Relaxed point defects in Mg3Sn3Ga8Al2P16 (P23)

Each is one defect in a periodic cell, named by the atoms that it adds and removes. Nearby atoms may have rearranged, and its site needn't be the most stable one. Unless it was free, the lattice is the bulk crystal's, which may come from another functional.

Sn in place of one Ga atom (Al8Ga31Mg12P64Sn13, charge +1), relaxed in r2SCAN:
128
Lattice="11.2025 11.2025 0 11.2025 0 -11.2025 0 11.2025 -11.2025" pbc="T T T"
P 12.608 12.606 -20.999
P 20.995 21.001 -21.001
P 15.421 15.426 -20.87
P 18.183 18.179 -20.872
Ga 11.199 11.201 -19.697
Al 14.012 14.016 -19.598
Al 19.587 19.596 -19.608
Ga 16.803 16.802 -19.528
P 12.592 9.833 -18.348
P 9.831 12.58 -18.338
P 15.421 12.745 -18.189
P 12.737 15.416 -18.179
P 18.201 15.387 -18.22
P 15.388 18.203 -18.22
P 20.863 18.193 -18.187
P 18.177 20.866 -18.197
Sn 11.238 8.381 -16.841
Mg 8.36 11.235 -16.847
Mg 14.019 11.203 -16.807
Sn 11.202 14.002 -16.798
Ga 16.8 14.079 -16.802
Ga 14.078 16.803 -16.805
Ga 19.545 16.762 -16.843
Ga 16.766 19.547 -16.845
P 18.133 18.135 -15.479
P 12.748 6.984 -15.429
P 15.432 9.67 -15.419
P 6.971 12.744 -15.419
P 18.174 12.734 -15.419
P 9.663 15.42 -15.429
P 15.387 15.388 -15.403
P 20.869 15.41 -15.434
P 12.739 18.187 -15.43
P 15.422 20.871 -15.418
P 9.886 9.904 -15.347
P 12.594 12.579 -15.273
Ga 16.763 16.769 -14.064
Mg 11.235 5.563 -14.048
Sn 8.405 8.404 -13.989
Al 14.022 8.394 -14.02
Sn 5.559 11.243 -14.017
Sn 16.806 11.2 -13.991
Al 8.388 14.024 -14.017
Ga 13.988 13.989 -13.984
Al 19.593 14.004 -14.022
Mg 11.199 16.807 -14.019
Al 14.002 19.591 -14.017
Ga 11.236 11.238 -13.89
P 15.414 6.975 -12.745
P 6.991 15.433 -12.739
P 18.196 15.428 -12.745
P 15.406 18.175 -12.741
P 12.578 4.068 -12.571
P 12.615 9.798 -12.607
P 18.339 9.819 -12.574
P 4.052 12.6 -12.567
P 9.798 12.621 -12.607
P 15.27 12.585 -12.578
P 20.999 12.61 -12.613
P 12.575 15.278 -12.585
P 9.829 18.335 -12.583
P 12.607 20.995 -12.608
P 9.911 7.052 -12.507
P 7.056 9.899 -12.497
Ga 11.201 2.704 -11.203
Sn 8.385 5.561 -11.158
Sn 14.006 5.604 -11.2
Mg 5.557 8.366 -11.176
Mg 16.802 8.39 -11.212
Ga 11.24 8.515 -11.164
Ga 2.705 11.201 -11.202
Ga 8.515 11.243 -11.165
Ga 13.926 11.208 -11.197
Ga 19.691 11.202 -11.207
Ga 11.21 13.925 -11.195
Mg 5.605 14.022 -11.208
Mg 16.805 14.008 -11.208
Sn 8.409 16.806 -11.201
Sn 13.993 16.798 -11.19
Ga 11.198 19.691 -11.203
P 9.837 4.052 -9.806
P 12.584 7.131 -9.809
P 4.066 9.835 -9.822
P 9.799 9.802 -9.789
P 15.277 9.821 -9.828
P 7.126 12.591 -9.818
P 12.612 12.608 -9.797
P 18.337 12.582 -9.828
P 9.829 15.272 -9.821
P 12.575 18.342 -9.821
P 6.981 6.98 -9.661
P 15.429 15.425 -9.67
Ga 11.21 11.211 -8.479
Ga 8.412 2.781 -8.407
Mg 11.2 5.603 -8.385
Ga 2.792 8.413 -8.421
Al 8.392 8.391 -8.386
Ga 13.989 8.425 -8.414
Sn 5.601 11.202 -8.391
Sn 16.796 11.212 -8.407
Ga 8.422 13.991 -8.416
Al 14.017 14.018 -8.397
Mg 11.205 16.802 -8.4
Ga 5.595 5.598 -8.312
P 12.577 9.824 -7.13
P 9.82 12.578 -7.131
P 7.008 4.199 -7.006
P 4.197 7.01 -7.005
P 9.664 6.989 -6.976
P 6.979 9.661 -6.985
P 15.423 12.745 -6.985
P 12.74 15.42 -6.98
Ga 5.594 2.893 -5.607
Ga 2.892 5.595 -5.608
Ga 8.318 5.606 -5.6
Ga 5.605 8.318 -5.598
Sn 11.196 8.406 -5.595
Mg 8.389 11.201 -5.605
Mg 14.005 11.208 -5.611
Sn 11.214 13.99 -5.607
P 4.197 4.198 -4.192
P 7.008 7.009 -4.195
P 9.816 9.831 -4.068
P 12.584 12.573 -4.064
Ga 5.606 5.604 -2.884
Ga 2.779 2.795 -2.791
Ga 8.415 8.415 -2.785
Ga 11.201 11.199 -2.713

Al in place of one Mg atom (Al9Ga32Mg11P64Sn12, charge +1), relaxed in r2SCAN:
128
Lattice="11.2025 11.2025 0 11.2025 0 -11.2025 0 11.2025 -11.2025" pbc="T T T"
P 12.612 12.611 -21.011
P 21.021 21.003 -20.979
P 15.427 15.41 -20.857
P 18.189 18.178 -20.862
Ga 11.215 11.238 -19.679
Al 13.989 14.009 -19.594
Al 19.594 19.597 -19.593
Ga 16.801 16.803 -19.517
P 12.637 9.879 -18.271
P 9.812 12.582 -18.336
P 12.741 15.428 -18.183
P 18.188 15.381 -18.206
P 15.399 18.209 -18.209
P 20.882 18.201 -18.182
P 18.181 20.862 -18.188
P 15.361 12.674 -18.133
Sn 11.203 8.402 -16.769
Mg 8.378 11.204 -16.81
Al 14.007 11.203 -16.805
Sn 11.205 14.002 -16.83
Ga 16.79 14.074 -16.773
Ga 14.086 16.815 -16.802
Ga 19.52 16.8 -16.804
Ga 16.803 19.523 -16.803
P 15.37 9.735 -15.476
P 12.746 6.971 -15.427
P 6.972 12.736 -15.416
P 18.184 12.73 -15.418
P 9.677 15.41 -15.425
P 15.398 15.407 -15.396
P 20.869 15.415 -15.435
P 12.738 18.188 -15.426
P 18.207 18.209 -15.403
P 15.429 20.871 -15.419
P 9.805 9.829 -15.272
P 12.64 12.522 -15.336
Ga 16.81 16.808 -14.079
Mg 11.197 5.593 -14.014
Ga 8.407 8.406 -13.982
Al 13.989 8.395 -14.022
Sn 5.599 11.2 -13.995
Sn 16.802 11.228 -13.986
Al 8.389 14.01 -14.02
Ga 14.017 13.986 -13.997
Al 19.598 14.018 -14.015
Mg 11.202 16.812 -14.014
Al 14.013 19.596 -14.02
Ga 11.213 11.167 -13.925
P 15.417 6.988 -12.753
P 6.995 15.433 -12.743
P 18.194 15.428 -12.74
P 15.409 18.177 -12.745
P 12.581 4.07 -12.584
P 9.83 7.129 -12.584
P 7.135 9.822 -12.575
P 12.611 9.79 -12.599
P 18.329 9.812 -12.582
P 4.069 12.588 -12.577
P 9.816 12.608 -12.629
P 15.264 12.587 -12.564
P 20.998 12.605 -12.611
P 12.575 15.262 -12.598
P 9.828 18.338 -12.575
P 12.606 20.996 -12.609
Ga 11.196 2.719 -11.21
Sn 8.408 5.6 -11.2
Sn 13.998 5.601 -11.198
Mg 5.603 8.383 -11.217
Mg 16.801 8.386 -11.2
Ga 11.196 8.481 -11.197
Ga 2.715 11.203 -11.216
Ga 8.491 11.202 -11.206
Ga 13.917 11.198 -11.189
Ga 19.694 11.203 -11.196
Ga 11.206 13.912 -11.203
Mg 5.604 14.017 -11.215
Mg 16.81 14.019 -11.202
Sn 8.408 16.803 -11.196
Sn 14.003 16.804 -11.198
Ga 11.207 19.694 -11.199
P 9.83 4.068 -9.821
P 12.581 7.137 -9.818
P 4.071 9.821 -9.839
P 9.798 9.801 -9.797
P 15.278 9.821 -9.824
P 7.118 12.585 -9.816
P 12.607 12.606 -9.797
P 18.331 12.578 -9.825
P 9.828 15.263 -9.823
P 12.575 18.351 -9.801
P 6.983 6.978 -9.67
P 15.42 15.424 -9.666
Ga 11.205 11.202 -8.484
Ga 8.408 2.795 -8.424
Mg 11.196 5.609 -8.399
Ga 2.817 8.421 -8.408
Al 8.396 8.385 -8.401
Ga 13.991 8.418 -8.412
Sn 5.599 11.172 -8.401
Sn 16.801 11.202 -8.393
Ga 8.416 13.988 -8.411
Al 14.014 14.012 -8.394
Mg 11.201 16.797 -8.395
Ga 5.607 5.595 -8.326
P 12.582 9.826 -7.132
P 9.825 12.58 -7.135
P 7.004 4.196 -7.003
P 4.195 6.995 -7.009
P 9.666 6.991 -6.974
P 6.989 9.662 -6.984
P 15.423 12.744 -6.986
P 12.737 15.414 -6.981
Ga 5.599 2.879 -5.601
Ga 2.885 5.585 -5.604
Ga 8.317 5.606 -5.604
Ga 5.592 8.325 -5.631
Sn 11.204 8.407 -5.598
Mg 8.404 11.202 -5.607
Mg 14.014 11.203 -5.606
Sn 11.21 13.992 -5.597
P 4.199 4.194 -4.194
P 6.989 7.024 -4.195
P 9.819 9.828 -4.067
P 12.589 12.571 -4.067
Ga 5.6 5.599 -2.883
Ga 2.788 2.785 -2.79
Ga 8.419 8.414 -2.788
Ga 11.204 11.202 -2.715

Ga in place of one Mg atom (Al8Ga33Mg11P64Sn12, charge +1), relaxed in r2SCAN:
128
Lattice="11.2025 11.2025 0 11.2025 0 -11.2025 0 11.2025 -11.2025" pbc="T T T"
P 12.612 12.611 -21.011
P 21.023 21.003 -20.977
P 15.427 15.408 -20.855
P 18.189 18.178 -20.863
Ga 11.216 11.24 -19.678
Al 13.987 14.008 -19.593
Al 19.594 19.597 -19.592
Ga 16.801 16.803 -19.517
P 12.637 9.882 -18.271
P 9.81 12.583 -18.336
P 12.741 15.428 -18.183
P 18.187 15.379 -18.207
P 15.399 18.209 -18.209
P 20.882 18.201 -18.182
P 18.181 20.862 -18.188
P 15.359 12.674 -18.133
Sn 11.203 8.403 -16.77
Mg 8.377 11.203 -16.81
Ga 14.005 11.204 -16.801
Sn 11.205 14.002 -16.831
Ga 16.788 14.071 -16.773
Ga 14.086 16.815 -16.802
Ga 19.52 16.799 -16.804
Ga 16.802 19.524 -16.803
P 15.372 9.733 -15.476
P 12.746 6.973 -15.428
P 6.973 12.736 -15.416
P 18.184 12.73 -15.418
P 9.677 15.411 -15.425
P 15.398 15.407 -15.396
P 20.869 15.414 -15.435
P 12.739 18.188 -15.426
P 18.207 18.209 -15.403
P 15.429 20.872 -15.419
P 9.805 9.829 -15.272
P 12.638 12.524 -15.335
Ga 16.811 16.808 -14.078
Mg 11.198 5.594 -14.015
Ga 8.407 8.405 -13.982
Al 13.988 8.396 -14.023
Sn 5.599 11.2 -13.995
Sn 16.802 11.227 -13.988
Al 8.389 14.011 -14.02
Ga 14.018 13.985 -13.999
Al 19.598 14.018 -14.015
Mg 11.202 16.812 -14.013
Al 14.013 19.596 -14.02
Ga 11.214 11.165 -13.926
P 15.417 6.989 -12.754
P 6.995 15.434 -12.743
P 18.194 15.428 -12.74
P 15.41 18.178 -12.744
P 12.582 4.071 -12.585
P 9.83 7.128 -12.585
P 7.135 9.822 -12.576
P 12.611 9.79 -12.599
P 18.33 9.813 -12.581
P 4.069 12.588 -12.577
P 9.817 12.608 -12.63
P 15.264 12.586 -12.566
P 20.999 12.605 -12.611
P 12.576 15.261 -12.599
P 9.828 18.338 -12.575
P 12.607 20.997 -12.609
Ga 11.197 2.72 -11.211
Sn 8.409 5.6 -11.2
Sn 13.999 5.6 -11.197
Mg 5.603 8.384 -11.217
Mg 16.802 8.387 -11.2
Ga 11.196 8.48 -11.197
Ga 2.715 11.203 -11.216
Ga 8.491 11.202 -11.206
Ga 13.917 11.198 -11.189
Ga 19.695 11.204 -11.195
Ga 11.206 13.913 -11.203
Mg 5.604 14.017 -11.214
Mg 16.81 14.018 -11.203
Sn 8.408 16.803 -11.196
Sn 14.002 16.804 -11.198
Ga 11.207 19.694 -11.199
P 9.831 4.068 -9.821
P 12.581 7.136 -9.818
P 4.071 9.822 -9.837
P 9.799 9.802 -9.797
P 15.278 9.821 -9.824
P 7.117 12.585 -9.815
P 12.608 12.606 -9.797
P 18.331 12.578 -9.824
P 9.828 15.263 -9.823
P 12.576 18.353 -9.8
P 6.984 6.978 -9.671
P 15.42 15.424 -9.667
Ga 11.205 11.202 -8.484
Ga 8.407 2.796 -8.424
Mg 11.196 5.609 -8.399
Ga 2.818 8.424 -8.406
Al 8.396 8.385 -8.402
Ga 13.991 8.418 -8.412
Sn 5.599 11.173 -8.4
Sn 16.801 11.202 -8.393
Ga 8.416 13.988 -8.411
Al 14.014 14.012 -8.394
Mg 11.201 16.798 -8.395
Ga 5.607 5.595 -8.327
P 12.582 9.826 -7.132
P 9.825 12.58 -7.135
P 7.003 4.196 -7.003
P 4.195 6.996 -7.009
P 9.666 6.992 -6.975
P 6.99 9.663 -6.984
P 15.423 12.744 -6.986
P 12.737 15.414 -6.981
Ga 5.599 2.879 -5.601
Ga 2.885 5.585 -5.605
Ga 8.317 5.607 -5.605
Ga 5.591 8.327 -5.632
Sn 11.204 8.407 -5.598
Mg 8.405 11.202 -5.607
Mg 14.014 11.203 -5.607
Sn 11.21 13.993 -5.597
P 4.2 4.194 -4.195
P 6.988 7.025 -4.195
P 9.82 9.828 -4.066
P 12.589 12.571 -4.068
Ga 5.6 5.599 -2.884
Ga 2.789 2.785 -2.791
Ga 8.419 8.415 -2.787
Ga 11.205 11.202 -2.715

Sn in place of one Al atom (Al7Ga32Mg12P64Sn13, charge +1), relaxed in r2SCAN:
128
Lattice="11.2025 11.2025 0 11.2025 0 -11.2025 0 11.2025 -11.2025" pbc="T T T"
P 12.535 12.533 -21.079
P 20.989 20.991 -21.006
P 15.501 15.494 -20.95
P 18.188 18.187 -20.874
Ga 11.167 11.165 -19.668
Sn 14.008 14.009 -19.597
Al 19.589 19.594 -19.594
Ga 16.834 16.839 -19.493
P 12.578 9.819 -18.335
P 9.818 12.584 -18.342
P 18.217 15.403 -18.207
P 15.401 18.22 -18.205
P 20.869 18.191 -18.185
P 18.181 20.867 -18.19
P 15.5 12.66 -18.105
P 12.652 15.504 -18.111
Sn 11.194 8.398 -16.794
Mg 8.385 11.202 -16.809
Mg 13.984 11.16 -16.772
Sn 11.166 13.974 -16.762
Ga 16.839 14.114 -16.769
Ga 14.114 16.836 -16.769
Ga 19.532 16.813 -16.799
Ga 16.812 19.531 -16.795
P 12.745 6.985 -15.432
P 15.441 9.663 -15.412
P 6.973 12.738 -15.42
P 18.184 12.729 -15.412
P 9.653 15.428 -15.417
P 15.401 15.4 -15.389
P 20.869 15.416 -15.433
P 12.734 18.192 -15.422
P 18.212 18.211 -15.398
P 15.427 20.875 -15.419
P 9.817 9.834 -15.273
P 12.588 12.575 -15.262
Ga 16.811 16.812 -14.077
Mg 11.2 5.605 -14.027
Ga 8.418 8.415 -13.988
Al 14.009 8.396 -14.022
Sn 5.612 11.194 -14
Sn 16.802 11.204 -13.984
Al 8.384 14.012 -14.014
Ga 13.99 13.993 -13.977
Al 19.592 14.02 -14.02
Mg 11.202 16.806 -14.009
Al 14.017 19.592 -14.02
Ga 11.197 11.198 -13.909
P 15.417 6.985 -12.751
P 6.994 15.443 -12.746
P 18.191 15.428 -12.739
P 15.411 18.177 -12.741
P 12.579 4.069 -12.591
P 9.833 7.13 -12.586
P 7.137 9.816 -12.572
P 12.611 9.798 -12.608
P 18.338 9.818 -12.573
P 4.068 12.582 -12.586
P 9.797 12.615 -12.609
P 15.267 12.586 -12.572
P 20.988 12.606 -12.618
P 12.576 15.277 -12.58
P 9.825 18.335 -12.582
P 12.6 20.988 -12.621
Mg 5.638 13.985 -11.251
Ga 11.163 2.741 -11.237
Sn 8.398 5.612 -11.208
Sn 13.972 5.637 -11.233
Mg 5.599 8.386 -11.212
Mg 16.798 8.396 -11.207
Ga 11.196 8.498 -11.209
Ga 2.739 11.166 -11.245
Ga 8.497 11.199 -11.209
Ga 13.915 11.204 -11.198
Ga 19.684 11.203 -11.201
Ga 11.205 13.915 -11.2
Mg 16.803 14.015 -11.205
Sn 8.412 16.802 -11.196
Sn 14.001 16.802 -11.196
Ga 11.202 19.685 -11.203
P 9.818 4.07 -9.826
P 12.573 7.147 -9.82
P 4.068 9.821 -9.823
P 9.797 9.801 -9.794
P 15.275 9.826 -9.826
P 7.141 12.584 -9.827
P 12.61 12.609 -9.796
P 18.33 12.581 -9.826
P 9.831 15.268 -9.819
P 12.575 18.337 -9.822
P 6.98 6.979 -9.665
P 15.423 15.427 -9.667
Ga 11.205 11.206 -8.489
Ga 8.402 2.791 -8.419
Mg 11.154 5.641 -8.426
Ga 2.783 8.406 -8.413
Al 8.395 8.386 -8.398
Ga 13.992 8.427 -8.415
Sn 5.643 11.163 -8.423
Sn 16.8 11.205 -8.396
Ga 8.427 13.99 -8.412
Al 14.015 14.017 -8.396
Mg 11.204 16.802 -8.394
Ga 5.596 5.601 -8.319
P 12.579 9.827 -7.134
P 9.826 12.579 -7.133
P 7.003 4.199 -7.008
P 4.193 7.006 -7.006
P 9.658 6.994 -6.965
P 6.993 9.649 -6.976
P 15.424 12.746 -6.987
P 12.739 15.417 -6.978
Ga 5.599 2.883 -5.604
Ga 2.884 5.597 -5.603
Ga 8.309 5.602 -5.601
Ga 5.601 8.31 -5.601
Sn 11.2 8.412 -5.598
Mg 8.398 11.205 -5.608
Mg 14.014 11.206 -5.609
Sn 11.209 13.998 -5.6
P 4.197 4.194 -4.197
P 7.005 7.007 -4.194
P 9.816 9.83 -4.067
P 12.585 12.572 -4.07
Ga 5.598 5.601 -2.889
Ga 2.789 2.784 -2.8
Ga 8.413 8.414 -2.785
Ga 11.2 11.204 -2.719

Al in place of one Sn atom (Al9Ga32Mg12P64Sn11, charge -1), relaxed in r2SCAN:
128
Lattice="11.2025 11.2025 0 11.2025 0 -11.2025 0 11.2025 -11.2025" pbc="T T T"
P 12.609 12.615 -20.999
P 20.997 21.005 -20.995
P 15.338 15.518 -20.934
P 18.181 18.183 -20.87
Ga 11.209 11.212 -19.692
Al 14.039 14.056 -19.636
Ga 16.769 16.779 -19.556
Al 19.587 19.591 -19.598
P 12.576 9.826 -18.331
P 9.822 12.581 -18.333
P 15.415 12.753 -18.2
P 12.74 15.42 -18.185
P 18.201 15.401 -18.219
P 15.398 18.207 -18.217
P 20.866 18.194 -18.177
P 18.181 20.867 -18.186
Sn 11.207 8.397 -16.791
Mg 8.389 11.205 -16.806
Mg 14.017 11.206 -16.81
Sn 11.213 14.004 -16.805
Ga 16.802 14.084 -16.812
Ga 14.088 16.805 -16.812
Ga 19.518 16.8 -16.807
Ga 16.797 19.516 -16.81
P 12.743 6.98 -15.422
P 15.424 9.667 -15.413
P 6.971 12.735 -15.415
P 18.176 12.734 -15.42
P 9.664 15.416 -15.43
P 15.399 15.398 -15.399
P 20.874 15.427 -15.423
P 12.74 18.188 -15.429
P 18.21 18.213 -15.4
P 15.434 20.875 -15.417
P 9.817 9.831 -15.27
P 12.584 12.571 -15.271
Ga 16.807 16.804 -14.088
Mg 11.243 5.571 -13.976
Ga 8.422 8.408 -13.982
Al 14.042 8.356 -13.985
Sn 5.594 11.21 -13.979
Sn 16.806 11.196 -13.993
Al 8.384 14.019 -14.013
Ga 13.99 13.987 -13.992
Al 19.594 14.015 -14.021
Mg 11.2 16.806 -14.019
Al 14.012 19.597 -14.02
Ga 11.21 11.192 -13.907
P 15.339 6.897 -12.678
P 6.984 15.43 -12.739
P 18.195 15.431 -12.739
P 15.414 18.179 -12.743
P 9.839 7.13 -12.582
P 7.139 9.821 -12.576
P 12.612 9.784 -12.606
P 18.332 9.81 -12.566
P 4.064 12.598 -12.572
P 9.795 12.606 -12.613
P 15.271 12.585 -12.575
P 21.003 12.62 -12.609
P 12.576 15.274 -12.583
P 9.828 18.334 -12.581
P 12.607 21 -12.607
P 12.651 4.139 -12.492
Ga 11.235 2.747 -11.225
Sn 8.419 5.601 -11.199
Al 14.007 5.603 -11.207
Mg 16.761 8.349 -11.236
Mg 5.6 8.395 -11.208
Ga 11.24 8.451 -11.173
Ga 2.714 11.214 -11.201
Ga 8.49 11.201 -11.196
Ga 13.918 11.192 -11.204
Ga 19.693 11.206 -11.207
Ga 11.199 13.912 -11.202
Mg 16.809 14.012 -11.208
Mg 5.557 14.063 -11.175
Sn 8.397 16.804 -11.198
Sn 14 16.805 -11.199
Ga 11.199 19.694 -11.2
P 12.659 7.059 -9.908
P 9.835 4.066 -9.819
P 4.073 9.827 -9.827
P 9.803 9.789 -9.8
P 15.273 9.814 -9.828
P 7.121 12.593 -9.837
P 12.609 12.605 -9.797
P 18.333 12.579 -9.823
P 9.83 15.271 -9.821
P 12.576 18.339 -9.818
P 6.984 6.979 -9.67
P 15.424 15.426 -9.667
Ga 13.962 8.371 -8.455
Ga 11.205 11.192 -8.485
Ga 8.419 2.792 -8.419
Mg 11.244 5.628 -8.438
Ga 2.788 8.422 -8.412
Al 8.394 8.391 -8.393
Sn 5.602 11.211 -8.398
Sn 16.794 11.195 -8.405
Ga 8.413 13.988 -8.416
Al 14.014 14.013 -8.393
Mg 11.198 16.805 -8.39
Ga 5.604 5.603 -8.316
P 12.591 9.813 -7.14
P 9.827 12.578 -7.134
P 7.006 4.195 -7.002
P 4.196 7.007 -7.006
P 9.673 6.978 -6.987
P 6.979 9.664 -6.986
P 15.427 12.743 -6.985
P 12.737 15.416 -6.977
Ga 5.592 2.89 -5.59
Ga 2.885 5.598 -5.594
Ga 8.318 5.607 -5.598
Ga 5.603 8.322 -5.594
Sn 11.2 8.404 -5.606
Mg 8.393 11.203 -5.608
Mg 14.009 11.202 -5.607
Sn 11.204 13.996 -5.591
P 4.194 4.2 -4.186
P 7.001 7.006 -4.187
P 9.821 9.832 -4.07
P 12.597 12.584 -4.062
Ga 5.568 5.629 -2.847
Ga 8.414 8.416 -2.787
Ga 2.757 2.832 -2.748
Ga 11.205 11.212 -2.715

Mg in place of one Ga atom (Al8Ga31Mg13P64Sn12, charge -1), relaxed in r2SCAN:
128
Lattice="11.2025 11.2025 0 11.2025 0 -11.2025 0 11.2025 -11.2025" pbc="T T T"
P 12.606 12.604 -21.005
P 20.994 20.996 -21
P 15.417 15.423 -20.88
P 18.184 18.183 -20.872
Ga 11.204 11.199 -19.692
Al 14.012 14.012 -19.603
Al 19.59 19.59 -19.584
Ga 16.795 16.801 -19.529
P 12.598 9.822 -18.359
P 9.82 12.572 -18.339
P 15.422 12.734 -18.198
P 12.73 15.409 -18.185
P 18.201 15.379 -18.236
P 15.371 18.2 -18.23
P 20.867 18.197 -18.169
P 18.174 20.854 -18.174
Sn 11.205 8.441 -16.803
Mg 8.404 11.197 -16.8
Mg 14.01 11.199 -16.814
Sn 11.206 13.982 -16.799
Ga 16.801 14.077 -16.813
Ga 14.078 16.794 -16.808
Ga 19.482 16.791 -16.83
Ga 16.778 19.481 -16.817
P 18.13 18.131 -15.473
P 12.734 6.991 -15.435
P 15.428 9.667 -15.416
P 6.969 12.728 -15.411
P 18.178 12.733 -15.418
P 9.669 15.415 -15.431
P 15.379 15.37 -15.407
P 20.858 15.431 -15.44
P 12.74 18.186 -15.428
P 15.442 20.872 -15.415
P 9.889 9.895 -15.313
P 12.613 12.588 -15.267
Ga 16.789 16.774 -14.123
Mg 11.192 5.615 -14.006
Mg 8.391 8.39 -14.024
Al 14.002 8.391 -14.015
Sn 5.604 11.201 -13.955
Sn 16.798 11.206 -13.991
Al 8.393 14.006 -14.02
Ga 13.993 13.992 -13.991
Al 19.588 14.028 -14.021
Mg 11.204 16.8 -14.016
Al 14.026 19.592 -14.023
Ga 11.224 11.214 -13.937
P 15.426 18.168 -12.753
P 15.41 6.976 -12.741
P 6.993 15.43 -12.743
P 18.197 15.44 -12.738
P 12.567 4.073 -12.59
P 12.606 9.796 -12.6
P 18.337 9.821 -12.575
P 4.047 12.599 -12.58
P 9.805 12.61 -12.612
P 15.27 12.592 -12.567
P 20.993 12.611 -12.616
P 12.582 15.275 -12.579
P 9.827 18.332 -12.581
P 12.609 20.993 -12.613
P 9.886 7.095 -12.516
P 7.102 9.882 -12.511
Ga 11.199 2.714 -11.204
Sn 8.443 5.599 -11.195
Sn 13.985 5.603 -11.201
Mg 5.61 8.401 -11.218
Mg 16.795 8.393 -11.207
Ga 11.21 8.467 -11.183
Ga 2.716 11.202 -11.206
Ga 8.469 11.223 -11.194
Ga 13.915 11.198 -11.203
Ga 19.69 11.206 -11.2
Ga 11.2 13.915 -11.206
Mg 5.599 14.009 -11.213
Mg 16.816 14.024 -11.209
Sn 8.407 16.798 -11.194
Sn 14.01 16.808 -11.206
Ga 11.205 19.689 -11.201
P 9.827 4.046 -9.805
P 12.59 7.14 -9.798
P 4.074 9.818 -9.837
P 9.795 9.806 -9.799
P 15.274 9.828 -9.82
P 7.135 12.605 -9.813
P 12.609 12.609 -9.795
P 18.329 12.58 -9.82
P 9.838 15.272 -9.813
P 12.582 18.334 -9.822
P 6.989 6.972 -9.673
P 15.424 15.428 -9.665
Ga 11.199 11.2 -8.488
Ga 8.42 2.778 -8.409
Mg 11.198 5.598 -8.399
Ga 2.796 8.421 -8.427
Al 8.389 8.395 -8.404
Ga 13.991 8.414 -8.413
Sn 5.604 11.201 -8.413
Sn 16.807 11.195 -8.387
Ga 8.413 13.993 -8.415
Al 14.014 14.017 -8.394
Mg 11.198 16.817 -8.383
Ga 5.612 5.602 -8.322
P 12.587 9.832 -7.129
P 9.827 12.585 -7.135
P 7.004 4.188 -7.003
P 4.198 7.004 -7.015
P 9.662 6.99 -6.981
P 6.98 9.664 -6.988
P 15.425 12.748 -6.984
P 12.74 15.42 -6.975
Ga 5.602 2.879 -5.588
Ga 2.881 5.612 -5.599
Ga 8.321 5.597 -5.604
Ga 5.6 8.32 -5.606
Sn 11.203 8.403 -5.603
Mg 8.392 11.206 -5.611
Mg 14.024 11.201 -5.596
Sn 11.198 14.006 -5.593
P 4.188 4.198 -4.196
P 7.005 7.005 -4.199
P 9.819 9.829 -4.071
P 12.587 12.578 -4.072
Ga 5.596 5.6 -2.882
Ga 2.778 2.793 -2.781
Ga 8.414 8.413 -2.786
Ga 11.205 11.205 -2.715
